Relaxed structures from a DFT study of Ge on Se's site in free-standing monolayer GeSe (puckered)

They can include metastable forms and reference structures, such as a clean host or a free molecule. Learned potentials proposed many of the starting structures, and made any amorphous part.

A slab (Ge51Se49, charge +2), relaxed in r2SCAN+rVV10:
100
Lattice="18.8253 0 0 0 23.1651 0 0 0 19" pbc="T T F"
Se 1.994 21.289 7.728
Ge 0.036 22.989 7.755
Se 16.866 21.439 7.885
Ge 18.823 18.268 8.026
Ge 3.834 0.017 8.135
Ge 14.988 0.135 8.083
Ge 7.574 0.018 8.304
Ge 11.246 0.032 8.259
Se 16.99 2.96 8.26
Ge 3.78 18.424 8.284
Se 5.679 21.446 8.334
Se 13.143 2.939 8.375
Ge 0.129 4.625 8.426
Ge 15.034 4.67 8.405
Ge 7.558 18.509 8.412
Ge 11.339 18.549 8.438
Ge 15.109 18.533 8.377
Se 9.418 21.422 8.447
Se 13.192 21.525 8.366
Se 9.35 2.917 8.504
Ge 7.437 4.619 8.5
Ge 11.218 4.669 8.456
Ge 3.796 13.778 8.523
Ge 15.035 13.787 8.54
Ge 18.821 13.762 8.487
Se 1.919 16.675 8.479
Se 16.909 16.701 8.512
Se 5.561 2.827 8.564
Ge 3.631 4.488 8.582
Ge 11.303 9.109 8.641
Ge 0.002 9.224 8.585
Ge 7.522 9.186 8.62
Ge 15.055 9.155 8.569
Ge 3.798 9.26 8.601
Ge 7.576 13.832 8.606
Ge 11.312 13.838 8.604
Se 5.657 16.774 8.635
Se 13.209 7.344 8.725
Se 9.397 7.414 8.733
Se 1.918 7.538 8.696
Se 5.634 7.471 8.733
Se 16.949 7.451 8.699
Se 1.896 12.061 8.707
Se 16.923 12.065 8.711
Se 9.458 16.82 8.666
Se 13.242 16.854 8.7
Se 1.762 2.723 8.837
Se 5.705 12.097 8.772
Se 9.45 12.104 8.822
Se 13.153 12.082 8.785
Ge 1.796 20.847 10.104
Ge 17.163 21.085 10.277
Ge 0.392 22.979 10.316
Se -0.001 19.223 10.409
Se 15.165 0.676 10.571
Se 3.653 0.302 10.68
Se 11.279 0.581 10.729
Ge 16.819 2.583 10.673
Se 3.633 19.338 10.72
Se 7.495 0.515 10.793
Ge 13.138 2.314 10.816
Se 7.509 19.21 10.836
Se 15.274 19.47 10.796
Ge 5.661 20.988 10.822
Ge 9.363 2.283 10.947
Se 0.03 5.162 10.899
Se 0.006 14.451 10.924
Se 11.393 19.27 10.858
Ge 9.432 20.934 10.936
Ge 13.231 21.068 10.863
Ge 5.524 2.127 10.976
Se 15.182 4.874 10.961
Se 11.292 5.036 10.973
Se 3.733 5.113 11.013
Se 7.477 5.058 10.987
Se 15.058 9.739 11.027
Se 18.82 9.768 11.049
Se 3.759 14.471 10.963
Se 7.55 14.545 11.041
Se 15.089 14.482 10.981
Se 11.331 14.551 11.04
Ge 1.875 16.18 10.994
Ge 16.969 16.192 11.016
Ge 13.209 6.687 11.136
Ge 16.956 6.801 11.135
Ge 1.901 6.898 11.137
Se 7.544 9.746 11.088
Se 11.317 9.682 11.1
Se 3.781 9.801 11.071
Ge 5.631 16.225 11.112
Ge 9.444 16.286 11.144
Ge 1.707 1.877 11.245
Ge 5.618 6.83 11.181
Ge 9.371 6.778 11.178
Ge 1.878 11.514 11.185
Ge 5.68 11.511 11.238
Ge 13.179 11.452 11.235
Ge 16.927 11.489 11.181
Ge 13.236 16.246 11.165
Ge 9.446 11.443 11.272

A slab (Ge51Se49, charge +2), relaxed in r2SCAN+rVV10:
100
Lattice="18.8253 0 0 0 23.1651 0 0 0 19" pbc="T T F"
Se 16.903 3.106 7.843
Ge 18.806 22.858 7.772
Ge 15.073 23.099 8.03
Se 13.142 2.953 8.119
Ge 14.941 4.797 8.064
Ge 0.098 4.656 8.155
Ge 11.217 4.661 8.178
Ge 11.297 23.136 8.176
Se 9.365 2.905 8.35
Ge 7.495 4.655 8.316
Ge 15.05 9.257 8.313
Ge 0.017 18.421 8.333
Ge 15.061 18.431 8.34
Se 1.909 21.33 8.345
Se 16.914 21.309 8.267
Ge 3.791 23.12 8.303
Ge 7.547 23.119 8.274
Se 5.588 7.438 8.442
Se 9.4 7.501 8.42
Se 13.177 7.496 8.398
Se 16.941 7.52 8.401
Ge 3.754 9.244 8.407
Ge 7.485 9.2 8.38
Ge 11.284 9.244 8.391
Ge 0.003 9.266 8.366
Ge 0.014 13.839 8.415
Ge 11.268 13.829 8.438
Ge 15.049 13.84 8.408
Ge 3.769 18.486 8.428
Ge 7.545 18.491 8.409
Ge 11.314 18.467 8.369
Se 9.431 21.397 8.417
Se 13.208 21.423 8.359
Se 5.602 2.896 8.507
Ge 3.7 4.53 8.485
Se 1.878 7.519 8.479
Se 13.155 12.11 8.536
Se 16.946 12.118 8.529
Ge 3.783 13.831 8.454
Ge 7.528 13.823 8.479
Se 1.911 16.732 8.536
Se 16.95 16.714 8.497
Se 5.65 21.389 8.453
Se 1.897 12.105 8.566
Se 5.656 12.09 8.607
Se 9.398 12.07 8.576
Se 13.18 16.724 8.558
Se 5.651 16.772 8.591
Se 9.423 16.762 8.582
Se 1.657 2.649 8.692
Ge 0.246 0.894 10.07
Ge 17.011 2.363 10.146
Se 15.179 0.76 10.465
Se 11.374 0.645 10.617
Ge 13.194 2.431 10.574
Se 15.122 5.011 10.591
Se 18.743 5.111 10.625
Se 7.591 0.556 10.737
Se 11.319 5.131 10.683
Se 3.849 0.481 10.812
Ge 9.446 2.327 10.81
Se 7.533 5.194 10.786
Ge 13.222 6.801 10.825
Ge 16.901 6.849 10.829
Se 15.054 9.764 10.793
Se 18.805 9.772 10.841
Se 18.81 19.099 10.768
Se 11.359 19.169 10.804
Se 15.11 19.156 10.783
Ge 1.816 20.87 10.843
Ge 16.989 20.867 10.773
Se 3.723 5.171 10.877
Ge 1.807 6.88 10.914
Ge 5.643 6.921 10.911
Ge 9.439 6.901 10.875
Se 3.749 9.742 10.887
Se 7.511 9.685 10.865
Se 11.307 9.724 10.874
Se 0.002 14.425 10.878
Se 3.772 14.433 10.913
Se 7.539 14.444 10.933
Se 11.289 14.412 10.901
Se 15.063 14.415 10.874
Se 7.561 19.145 10.851
Se 3.72 19.172 10.872
Ge 5.666 20.867 10.94
Ge 9.455 20.883 10.904
Ge 13.232 20.897 10.857
Ge 5.704 2.242 10.966
Ge 9.401 11.432 11.028
Ge 1.868 11.494 11.023
Ge 13.18 11.49 10.989
Ge 16.923 11.508 10.985
Ge 13.177 16.139 11.029
Ge 1.885 16.155 11.018
Ge 16.941 16.151 10.984
Ge 5.65 11.452 11.06
Ge 5.652 16.171 11.061
Ge 9.428 16.169 11.054
Ge 2.046 2.186 11.228

A slab (Ge51Se49, charge +2), relaxed in r2SCAN+rVV10:
100
Lattice="18.8253 0 0 0 23.1651 0 0 0 19" pbc="T T F"
Se 16.911 3.09 7.845
Ge 18.813 22.849 7.772
Ge 15.08 23.095 8.032
Se 13.145 2.937 8.115
Ge 14.946 4.78 8.054
Ge 0.102 4.646 8.151
Ge 11.22 4.644 8.166
Ge 11.301 23.132 8.184
Ge 7.499 4.636 8.308
Ge 0.009 9.249 8.33
Ge 7.487 9.184 8.349
Ge 15.054 9.241 8.274
Ge 0.022 18.421 8.321
Ge 15.065 18.431 8.325
Se 16.919 21.301 8.266
Ge 3.798 23.112 8.311
Ge 7.552 23.115 8.286
Se 9.369 2.888 8.351
Se 5.591 7.421 8.423
Se 9.401 7.486 8.393
Se 13.179 7.482 8.362
Se 16.946 7.503 8.368
Ge 3.76 9.228 8.377
Ge 11.285 9.229 8.354
Ge 0.019 13.832 8.379
Ge 3.787 13.825 8.421
Ge 7.531 13.816 8.446
Ge 11.271 13.822 8.4
Ge 15.054 13.832 8.367
Ge 3.774 18.485 8.422
Ge 7.55 18.489 8.402
Ge 11.317 18.466 8.356
Se 1.916 21.322 8.351
Se 9.435 21.393 8.421
Se 13.213 21.42 8.36
Se 5.607 2.878 8.508
Ge 3.705 4.512 8.475
Se 1.884 7.503 8.453
Se 1.902 12.097 8.526
Se 9.401 12.063 8.534
Se 13.158 12.102 8.488
Se 16.951 12.109 8.484
Se 1.917 16.73 8.515
Se 13.185 16.722 8.531
Se 16.955 16.713 8.471
Se 5.657 21.382 8.46
Se 5.66 12.083 8.568
Se 5.655 16.77 8.573
Se 9.427 16.759 8.561
Se 1.663 2.64 8.689
Ge 0.251 0.888 10.065
Ge 17.016 2.363 10.155
Se 15.185 0.755 10.467
Se 11.381 0.636 10.625
Ge 13.201 2.424 10.572
Se 15.124 5.009 10.579
Se 18.745 5.11 10.618
Se 11.324 5.128 10.668
Se 3.852 0.472 10.818
Se 7.596 0.548 10.75
Ge 9.453 2.32 10.815
Se 7.537 5.187 10.774
Ge 13.223 6.802 10.794
Ge 16.902 6.849 10.801
Se 7.515 9.682 10.833
Se 11.312 9.719 10.835
Se 15.057 9.757 10.751
Se 18.808 9.765 10.803
Se 0.005 14.412 10.843
Se 15.067 14.4 10.835
Se 7.567 19.13 10.848
Se 15.115 19.143 10.772
Se 18.814 19.082 10.76
Se 11.365 19.154 10.796
Ge 1.818 20.854 10.846
Ge 16.995 20.852 10.77
Se 3.723 5.163 10.865
Ge 1.813 6.878 10.892
Ge 5.645 6.913 10.894
Ge 9.442 6.897 10.852
Se 3.752 9.738 10.855
Ge 13.184 11.484 10.942
Ge 16.926 11.5 10.94
Se 3.776 14.419 10.883
Se 7.544 14.43 10.903
Se 11.295 14.397 10.865
Se 3.724 19.158 10.87
Ge 5.672 20.852 10.944
Ge 9.461 20.867 10.906
Ge 13.237 20.884 10.854
Ge 5.707 2.234 10.969
Ge 5.654 11.448 11.022
Ge 9.406 11.428 10.987
Ge 1.871 11.488 10.983
Ge 1.889 16.141 10.994
Ge 13.183 16.124 10.999
Ge 16.944 16.136 10.955
Ge 5.656 16.156 11.039
Ge 9.434 16.153 11.029
Ge 2.049 2.18 11.228

A slab (Ge51Se49, charge +2, net moment 2 μB), relaxed in r2SCAN+rVV10:
100
Lattice="18.8253 0 0 0 23.1651 0 0 0 19" pbc="T T F"
Ge 0.022 22.944 7.778
Ge 15.052 0.001 8.027
Ge 0.014 18.449 8.028
Se 1.949 21.327 8.037
Se 16.922 21.367 8.033
Ge 11.297 -0.001 8.145
Se 16.897 3.007 8.101
Ge 14.977 4.735 8.15
Ge 0.008 13.829 8.113
Ge 3.774 13.834 8.143
Ge 11.283 13.849 8.144
Ge 15.052 13.83 8.11
Ge 11.318 18.503 8.141
Ge 15.079 18.491 8.112
Se 13.149 2.93 8.223
Ge 0.058 4.604 8.248
Ge 11.238 4.644 8.221
Ge 0.001 9.223 8.214
Ge 3.752 9.211 8.244
Ge 7.491 9.178 8.209
Ge 11.26 9.208 8.207
Ge 15.042 9.22 8.171
Se 16.943 12.102 8.244
Ge 7.523 13.852 8.173
Se 16.944 16.743 8.201
Se 1.909 16.753 8.22
Ge 3.774 18.508 8.156
Ge 7.55 18.505 8.161
Se 13.195 21.437 8.218
Ge 3.814 23.136 8.19
Ge 7.566 23.144 8.21
Se 9.369 2.895 8.336
Ge 7.474 4.621 8.302
Se 9.385 7.459 8.346
Se 13.156 7.481 8.318
Se 16.934 7.49 8.331
Se 1.891 12.099 8.276
Se 5.654 12.108 8.311
Se 9.401 12.115 8.294
Se 13.158 12.106 8.256
Se 5.653 16.782 8.279
Se 9.434 16.77 8.259
Se 13.202 16.772 8.262
Se 5.679 21.402 8.267
Se 9.437 21.408 8.282
Ge 3.658 4.473 8.423
Se 5.603 7.437 8.371
Se 1.876 7.488 8.397
Se 5.598 2.848 8.462
Se 1.7 2.666 8.721
Ge 0.222 0.743 10.138
Ge 17.002 2.241 10.438
Se 15.127 0.597 10.506
Se 0 19.113 10.476
Ge 1.822 20.887 10.517
Ge 17.021 20.895 10.512
Se 11.342 0.575 10.608
Se 15.056 5.137 10.642
Se 15.046 9.826 10.631
Se 0.002 14.442 10.579
Se 15.071 14.435 10.581
Se 3.763 14.456 10.609
Se 7.536 14.476 10.637
Se 11.306 14.457 10.613
Se 7.557 19.072 10.628
Se 11.354 19.101 10.605
Se 3.717 19.151 10.621
Se 15.137 19.162 10.577
Se 3.848 0.374 10.719
Se 7.585 0.504 10.687
Ge 13.203 2.325 10.679
Se 11.291 5.16 10.696
Se 18.754 5.17 10.691
Se 3.755 9.823 10.697
Se 7.517 9.795 10.668
Se 11.286 9.809 10.665
Se 18.808 9.832 10.667
Ge 1.872 11.566 10.749
Ge 13.164 11.558 10.723
Ge 16.924 11.569 10.717
Ge 1.88 16.18 10.691
Ge 5.644 16.197 10.74
Ge 9.429 16.201 10.724
Ge 13.198 16.176 10.722
Ge 16.946 16.172 10.673
Ge 5.672 20.814 10.742
Ge 13.221 20.855 10.696
Ge 9.436 2.281 10.797
Se 3.729 5.182 10.805
Se 7.511 5.177 10.759
Ge 5.63 6.921 10.849
Ge 9.407 6.907 10.824
Ge 13.175 6.889 10.787
Ge 16.895 6.918 10.796
Ge 5.65 11.548 10.779
Ge 9.398 11.537 10.761
Ge 9.448 20.809 10.751
Ge 5.674 2.164 10.915
Ge 1.829 6.911 10.858
Ge 2.044 2.066 11.222

A slab (Ge51Se49), relaxed in r2SCAN+rVV10:
100
Lattice="18.8253 0 0 0 23.1651 0 0 0 19" pbc="T T F"
Ge 0.001 22.93 7.867
Se 1.934 21.325 8.002
Se 16.893 21.326 8.001
Ge 3.824 23.135 8.136
Ge 15.004 23.136 8.136
Ge 0.001 18.428 8.152
Ge 7.557 23.126 8.225
Ge 11.27 23.126 8.224
Ge 7.533 18.441 8.284
Ge 11.295 18.441 8.283
Ge 3.758 18.495 8.305
Ge 15.069 18.495 8.304
Se 5.679 21.383 8.296
Se 13.149 21.385 8.295
Ge 7.506 4.633 8.427
Ge 11.319 4.633 8.427
Ge 0.001 13.823 8.429
Ge 3.765 13.83 8.441
Ge 15.062 13.83 8.441
Se 1.893 16.745 8.446
Se 16.934 16.745 8.446
Se 9.413 21.377 8.359
Se 5.622 2.893 8.502
Se 9.413 2.92 8.464
Se 13.204 2.893 8.501
Ge 0.001 4.567 8.527
Ge 3.704 4.586 8.49
Ge 15.122 4.588 8.488
Ge 0.001 9.215 8.535
Ge 3.756 9.22 8.527
Ge 7.53 9.215 8.514
Ge 11.296 9.215 8.514
Ge 15.071 9.22 8.526
Ge 7.521 13.865 8.473
Ge 11.306 13.865 8.473
Se 9.414 16.703 8.471
Se 5.619 16.755 8.508
Se 13.208 16.756 8.508
Se 13.185 7.495 8.649
Se 1.883 12.107 8.625
Se 5.652 12.12 8.64
Se 13.174 12.12 8.639
Se 16.944 12.107 8.625
Se 9.413 12.153 8.638
Se 1.845 2.835 8.695
Se 16.981 2.837 8.691
Se 1.881 7.493 8.687
Se 5.641 7.495 8.65
Se 9.413 7.485 8.651
Se 16.946 7.493 8.686
Ge 0 0.462 10.268
Se 0.001 19.221 10.545
Ge 1.771 21.026 10.456
Ge 17.058 21.026 10.455
Se 3.807 0.354 10.632
Se 15.02 0.355 10.632
Se 7.549 0.502 10.693
Se 11.278 0.502 10.692
Se 7.519 19.094 10.708
Se 11.309 19.095 10.708
Se 3.677 19.255 10.725
Se 15.15 19.256 10.724
Ge 9.414 20.809 10.826
Ge 5.65 20.869 10.783
Ge 13.178 20.871 10.782
Ge 5.614 2.143 10.911
Ge 13.213 2.144 10.909
Ge 9.413 2.241 10.889
Se 3.768 5.134 10.94
Se 7.52 5.111 10.905
Se 11.307 5.111 10.904
Se 15.058 5.134 10.938
Se 0.001 14.501 10.858
Se 3.747 14.508 10.875
Se 7.517 14.524 10.91
Se 11.31 14.524 10.909
Se 15.08 14.507 10.875
Ge 1.872 16.241 10.929
Ge 16.954 16.241 10.928
Se 0 5.136 10.972
Se 0.001 9.826 10.983
Se 3.769 9.825 10.978
Se 7.535 9.821 10.966
Se 11.291 9.821 10.966
Se 15.058 9.825 10.977
Ge 5.624 16.248 10.979
Ge 13.203 16.248 10.979
Ge 9.414 16.254 10.955
Ge 1.889 1.956 11.081
Ge 16.938 1.959 11.077
Ge 9.413 6.827 11.091
Ge 1.885 6.859 11.133
Ge 5.644 6.854 11.095
Ge 13.182 6.855 11.094
Ge 16.941 6.859 11.133
Ge 1.885 11.554 11.092
Ge 5.653 11.551 11.099
Ge 9.413 11.554 11.094
Ge 13.174 11.551 11.098
Ge 16.942 11.554 11.092

A slab (Ge51Se49, net moment 2 μB), relaxed in r2SCAN+rVV10:
100
Lattice="18.8253 0 0 0 23.1651 0 0 0 19" pbc="T T F"
Ge 18.797 23.053 8.043
Se 1.904 21.372 8.14
Se 16.896 21.379 8.131
Ge 14.995 23.112 8.099
Ge 11.283 4.638 8.241
Ge 15.077 4.599 8.233
Ge 11.293 18.446 8.236
Ge -0.001 18.499 8.201
Ge 7.534 18.457 8.243
Ge 3.807 23.122 8.163
Ge 7.549 23.103 8.174
Ge 11.27 23.106 8.156
Se 16.948 2.832 8.323
Se 9.402 2.91 8.335
Se 13.168 2.896 8.297
Ge 0.053 4.533 8.283
Ge 3.741 4.578 8.292
Ge 7.503 4.624 8.263
Ge 0.003 9.216 8.346
Ge 3.747 9.231 8.349
Ge 7.53 9.249 8.337
Ge 11.311 9.228 8.338
Ge 15.08 9.217 8.336
Ge 0.003 13.856 8.321
Ge 3.759 13.852 8.327
Ge 7.521 13.865 8.349
Ge 11.306 13.87 8.343
Ge 15.071 13.859 8.324
Ge 3.762 18.519 8.271
Ge 15.057 18.5 8.258
Se 5.673 21.37 8.296
Se 9.415 21.364 8.326
Se 13.144 21.371 8.285
Se 5.646 2.874 8.385
Se 9.411 16.716 8.404
Se 13.191 16.744 8.415
Se 1.88 16.789 8.416
Se 5.629 16.763 8.424
Se 16.948 16.781 8.41
Se 1.905 2.818 8.508
Se 1.875 7.489 8.484
Se 5.645 7.525 8.452
Se 9.416 7.514 8.451
Se 13.195 7.493 8.459
Se 16.954 7.486 8.478
Se 1.88 12.128 8.484
Se 5.641 12.128 8.489
Se 9.415 12.147 8.485
Se 13.188 12.138 8.483
Se 16.95 12.131 8.478
Ge 0.133 0.369 10.529
Se 3.831 0.433 10.649
Se 7.561 0.527 10.629
Se 15.014 0.497 10.583
Se 11.291 0.559 10.606
Ge 17.017 1.966 10.643
Se 18.814 19.228 10.623
Ge 1.815 20.981 10.613
Ge 17 21.004 10.615
Ge 13.165 2.279 10.737
Se 11.303 5.142 10.717
Se 15.079 5.086 10.705
Se 18.814 5.082 10.736
Se 3.778 5.162 10.745
Se 7.526 5.167 10.729
Se 7.535 19.081 10.683
Se 11.301 19.075 10.677
Se 3.728 19.189 10.702
Se 15.093 19.179 10.684
Ge 5.652 2.205 10.823
Ge 9.411 2.279 10.777
Se -0.002 9.808 10.8
Se 3.758 9.805 10.807
Se 7.535 9.815 10.798
Se 11.305 9.809 10.793
Se 15.068 9.807 10.79
Se 0.001 14.485 10.765
Se 3.75 14.488 10.772
Se 7.517 14.481 10.795
Se 11.308 14.481 10.79
Se 15.079 14.488 10.771
Ge 5.664 20.843 10.772
Ge 9.419 20.801 10.793
Ge 13.168 20.827 10.765
Ge 1.866 6.835 10.926
Ge 13.211 6.837 10.898
Ge 16.952 6.817 10.914
Ge 5.64 6.898 10.899
Ge 9.418 6.878 10.894
Ge 1.877 11.536 10.941
Ge 5.643 11.535 10.943
Ge 9.422 11.542 10.936
Ge 13.19 11.537 10.934
Ge 16.946 11.538 10.934
Ge 1.875 16.22 10.879
Ge 5.633 16.22 10.887
Ge 9.414 16.205 10.877
Ge 13.194 16.219 10.882
Ge 16.951 16.221 10.874
Ge 1.938 2.095 10.957

A slab (Ge51Se49), relaxed in r2SCAN+rVV10:
100
Lattice="18.8253 0 0 0 23.1651 0 0 0 19" pbc="T T F"
Ge 0.254 0.089 7.926
Ge 3.882 23.013 7.867
Se 1.84 2.812 8.01
Ge 18.73 4.535 8.025
Ge 3.74 4.574 7.99
Ge 7.539 4.62 7.993
Ge 3.738 9.209 8.019
Ge 7.491 9.219 8.018
Ge 11.29 9.248 8.047
Ge 3.745 13.883 8.038
Ge 7.533 13.879 8.039
Ge 7.571 18.452 8.028
Ge 7.587 23.093 7.995
Se 5.643 2.88 8.059
Ge 11.296 4.623 8.053
Ge 15.054 4.577 8.087
Ge 15.073 9.226 8.076
Ge 18.811 9.214 8.059
Ge 11.319 13.852 8.06
Ge 15.076 13.863 8.097
Ge 18.822 13.877 8.091
Ge 3.788 18.519 8.067
Ge 11.334 18.491 8.078
Se 5.745 21.316 8.107
Se 1.952 21.358 8.07
Ge 11.337 23.123 8.1
Se 9.412 2.893 8.152
Se 1.861 7.482 8.176
Se 5.61 7.471 8.16
Se 9.392 7.517 8.154
Se 13.172 7.521 8.187
Se 16.943 7.479 8.214
Se 1.872 12.144 8.193
Se 9.414 12.137 8.17
Se 13.204 12.121 8.212
Se 16.953 12.137 8.227
Se 5.63 12.164 8.16
Se 9.465 16.736 8.173
Se 5.661 16.75 8.157
Se 13.233 16.788 8.217
Se 1.843 16.856 8.243
Ge 15.102 18.545 8.177
Ge 18.796 18.586 8.207
Se 9.465 21.384 8.2
Ge 15.055 0.077 8.29
Se 16.888 2.814 8.315
Se 13.148 2.88 8.26
Se 16.97 16.804 8.314
Se 13.244 21.421 8.306
Se 17.102 21.713 8.697
Ge 1.581 1.732 10.227
Se 3.766 0.49 10.309
Se 7.492 0.578 10.434
Se 3.721 5.086 10.442
Ge 18.422 0.08 10.521
Se 11.237 0.581 10.542
Ge 5.602 2.297 10.505
Se 0.015 5.103 10.467
Se 7.497 5.167 10.457
Se 11.259 5.234 10.503
Se 15.034 5.196 10.526
Se 0.009 9.804 10.513
Se 3.762 9.81 10.469
Se 7.501 9.817 10.468
Se 11.276 9.811 10.506
Se 15.069 9.795 10.534
Se 11.32 14.439 10.51
Se 3.765 14.472 10.491
Se 7.535 14.453 10.493
Se 7.566 19.038 10.484
Se 3.803 19.123 10.499
Se 11.305 19.061 10.538
Ge 9.361 2.307 10.61
Ge 1.865 6.843 10.616
Ge 5.586 6.849 10.609
Ge 9.363 6.934 10.609
Ge 13.168 6.944 10.645
Ge 1.887 11.536 10.642
Ge 9.391 11.542 10.621
Ge 5.627 11.55 10.61
Se 0.022 14.449 10.552
Se 15.074 14.448 10.558
Ge 5.657 16.197 10.614
Ge 9.434 16.164 10.631
Se 15.064 19.076 10.62
Ge 5.704 20.787 10.589
Ge 1.912 20.969 10.594
Se 14.921 0.635 10.715
Ge 13.061 2.361 10.738
Ge 16.965 6.859 10.663
Ge 13.18 11.523 10.664
Ge 16.954 11.526 10.676
Ge 1.894 16.19 10.687
Ge 13.196 16.186 10.673
Ge 16.958 16.163 10.747
Se 0.092 19.171 10.682
Ge 9.427 20.777 10.655
Ge 13.192 20.783 10.749
Ge 16.939 2.171 10.781
Ge 17.051 20.794 11.133

A slab (Ge51Se49), relaxed in r2SCAN+rVV10:
100
Lattice="18.8253 0 0 0 23.1651 0 0 0 19" pbc="T T F"
Se 16.931 2.732 8.007
Se 1.926 2.758 8.029
Ge 0.02 4.46 7.973
Ge 15.019 23.122 8.049
Ge 15.09 4.537 8.065
Ge 3.766 4.551 8.065
Ge 7.532 4.622 8.12
Ge 11.295 4.629 8.118
Ge 18.822 18.528 8.088
Se 1.873 21.505 8.051
Se 16.957 21.5 8.088
Ge 3.819 23.139 8.054
Ge 7.56 23.085 8.102
Ge 11.287 23.085 8.102
Se 5.679 2.862 8.2
Se 9.418 2.9 8.223
Se 13.161 2.869 8.17
Ge 0.006 9.192 8.166
Ge 3.742 9.206 8.184
Ge 7.524 9.226 8.206
Ge 11.326 9.211 8.204
Ge 15.089 9.2 8.18
Ge 0.006 13.869 8.185
Ge 3.768 13.862 8.204
Ge 7.52 13.87 8.25
Ge 11.298 13.878 8.246
Ge 15.066 13.872 8.202
Ge 7.523 18.515 8.223
Ge 11.293 18.487 8.204
Ge 15.069 18.537 8.169
Ge 3.736 18.583 8.21
Se 5.672 21.365 8.242
Ge 0.006 0.219 8.341
Se 1.875 7.461 8.29
Se 5.637 7.494 8.293
Se 9.423 7.501 8.3
Se 13.211 7.47 8.308
Se 16.959 7.464 8.291
Se 1.886 12.138 8.332
Se 16.949 12.143 8.327
Se 1.886 16.818 8.315
Se 13.193 16.778 8.324
Se 16.948 16.8 8.299
Se 9.424 21.348 8.299
Se 13.164 21.363 8.259
Se 5.648 12.128 8.367
Se 9.409 12.144 8.381
Se 13.18 12.145 8.36
Se 5.607 16.829 8.361
Se 9.4 16.765 8.353
Ge 17.085 1.913 10.4
Se 3.806 0.528 10.54
Se 7.554 0.559 10.544
Se 11.305 0.582 10.54
Se 15.045 0.565 10.545
Ge 1.864 2.082 10.503
Se 0.002 4.944 10.458
Se 15.117 5.028 10.543
Se 3.741 5.062 10.543
Se 18.821 19.25 10.504
Ge 1.8 21.035 10.478
Ge 16.969 21.006 10.533
Ge 13.164 2.328 10.63
Se 7.523 5.167 10.589
Se 11.316 5.151 10.593
Se 0.003 9.79 10.619
Se 3.747 9.776 10.643
Se 15.083 9.788 10.634
Se 0.004 14.478 10.633
Se 3.686 19.247 10.649
Se 15.109 19.17 10.605
Ge 5.671 2.278 10.659
Ge 9.419 2.299 10.676
Ge 1.831 6.73 10.714
Ge 17.01 6.724 10.711
Ge 5.59 6.841 10.734
Ge 13.259 6.808 10.746
Ge 9.42 6.887 10.746
Se 7.526 9.776 10.669
Se 11.315 9.782 10.662
Se 3.744 14.48 10.653
Se 7.504 14.484 10.696
Se 11.308 14.482 10.693
Se 15.085 14.484 10.65
Se 7.514 19.105 10.674
Se 11.308 19.075 10.659
Ge 13.182 20.825 10.727
Ge 5.649 20.881 10.718
Ge 1.874 11.517 10.783
Ge 5.63 11.5 10.813
Ge 9.418 11.503 10.824
Ge 13.203 11.514 10.805
Ge 16.959 11.523 10.777
Ge 1.87 16.217 10.769
Ge 5.614 16.216 10.809
Ge 9.407 16.203 10.811
Ge 13.202 16.216 10.782
Ge 16.96 16.22 10.757
Ge 9.423 20.812 10.77
Ge 0.099 0.345 11.027

A slab (Ge51Se49, charge +1, net moment 1 μB), relaxed in r2SCAN+rVV10:
100
Lattice="18.8253 0 0 0 23.1651 0 0 0 19" pbc="T T F"
Ge 0.023 22.927 7.746
Ge 15.06 23.145 8.036
Se 16.897 3.032 8.124
Ge 0.015 18.423 8.145
Se 1.948 21.315 8.099
Se 16.927 21.347 8.081
Ge 11.24 4.65 8.244
Ge 14.97 4.747 8.185
Ge 11.321 18.475 8.248
Ge 15.076 18.468 8.226
Ge 3.816 23.121 8.199
Ge 7.561 23.128 8.217
Ge 11.294 23.149 8.155
Se 13.152 2.937 8.256
Ge 0.063 4.611 8.308
Ge 7.481 4.636 8.343
Ge 15.051 9.233 8.32
Ge 0.008 13.825 8.306
Ge 3.775 13.833 8.337
Ge 11.284 13.834 8.338
Ge 15.053 13.821 8.304
Ge 3.777 18.481 8.26
Ge 7.553 18.472 8.264
Se 5.678 21.39 8.336
Se 9.436 21.398 8.339
Se 13.198 21.43 8.27
Se 9.37 2.907 8.375
Se 13.157 7.507 8.444
Ge 0.004 9.226 8.358
Ge 3.748 9.212 8.385
Ge 7.48 9.181 8.354
Ge 11.261 9.23 8.357
Ge 7.524 13.848 8.367
Se 1.909 16.736 8.391
Se 9.439 16.75 8.436
Se 16.943 16.729 8.374
Se 13.203 16.754 8.442
Se 5.595 2.872 8.497
Ge 3.654 4.481 8.492
Se 5.592 7.431 8.488
Se 1.876 7.489 8.529
Se 9.383 7.479 8.467
Se 16.94 7.496 8.462
Se 1.892 12.104 8.487
Se 5.655 12.112 8.52
Se 9.397 12.109 8.501
Se 13.161 12.099 8.471
Se 16.945 12.103 8.463
Se 5.654 16.761 8.451
Se 1.686 2.659 8.771
Ge 0.23 0.716 10.121
Ge 17.018 2.215 10.436
Se 15.128 0.597 10.508
Se 11.342 0.579 10.611
Se 0.001 19.139 10.567
Ge 1.823 20.91 10.575
Ge 17.033 20.928 10.557
Se 3.852 0.385 10.725
Se 7.583 0.517 10.688
Ge 13.206 2.321 10.696
Se 11.293 5.139 10.728
Se 15.056 5.11 10.683
Se 7.562 19.1 10.707
Se 11.359 19.14 10.685
Se 3.714 19.182 10.703
Se 15.146 19.208 10.665
Ge 9.439 2.282 10.82
Se 18.751 5.133 10.757
Se 7.512 5.152 10.81
Se 3.756 9.797 10.84
Se 7.507 9.757 10.814
Se 11.283 9.782 10.82
Se 15.051 9.798 10.781
Se 18.812 9.806 10.812
Se 15.072 14.444 10.756
Se 0.002 14.455 10.753
Se 3.764 14.468 10.785
Se 7.538 14.485 10.815
Se 11.306 14.454 10.79
Ge 5.675 20.836 10.811
Ge 9.448 20.84 10.81
Ge 13.222 20.893 10.753
Ge 5.674 2.171 10.935
Se 3.723 5.14 10.885
Ge 9.411 6.876 10.922
Ge 13.177 6.857 10.889
Ge 16.894 6.879 10.907
Ge 13.168 11.523 10.931
Ge 16.927 11.536 10.927
Ge 1.88 16.191 10.87
Ge 5.645 16.205 10.918
Ge 9.435 16.204 10.909
Ge 13.196 16.175 10.906
Ge 16.947 16.182 10.852
Ge 1.824 6.87 10.975
Ge 5.625 6.881 10.952
Ge 1.872 11.535 10.951
Ge 5.648 11.515 10.978
Ge 9.39 11.498 10.957
Ge 2.024 2.037 11.254
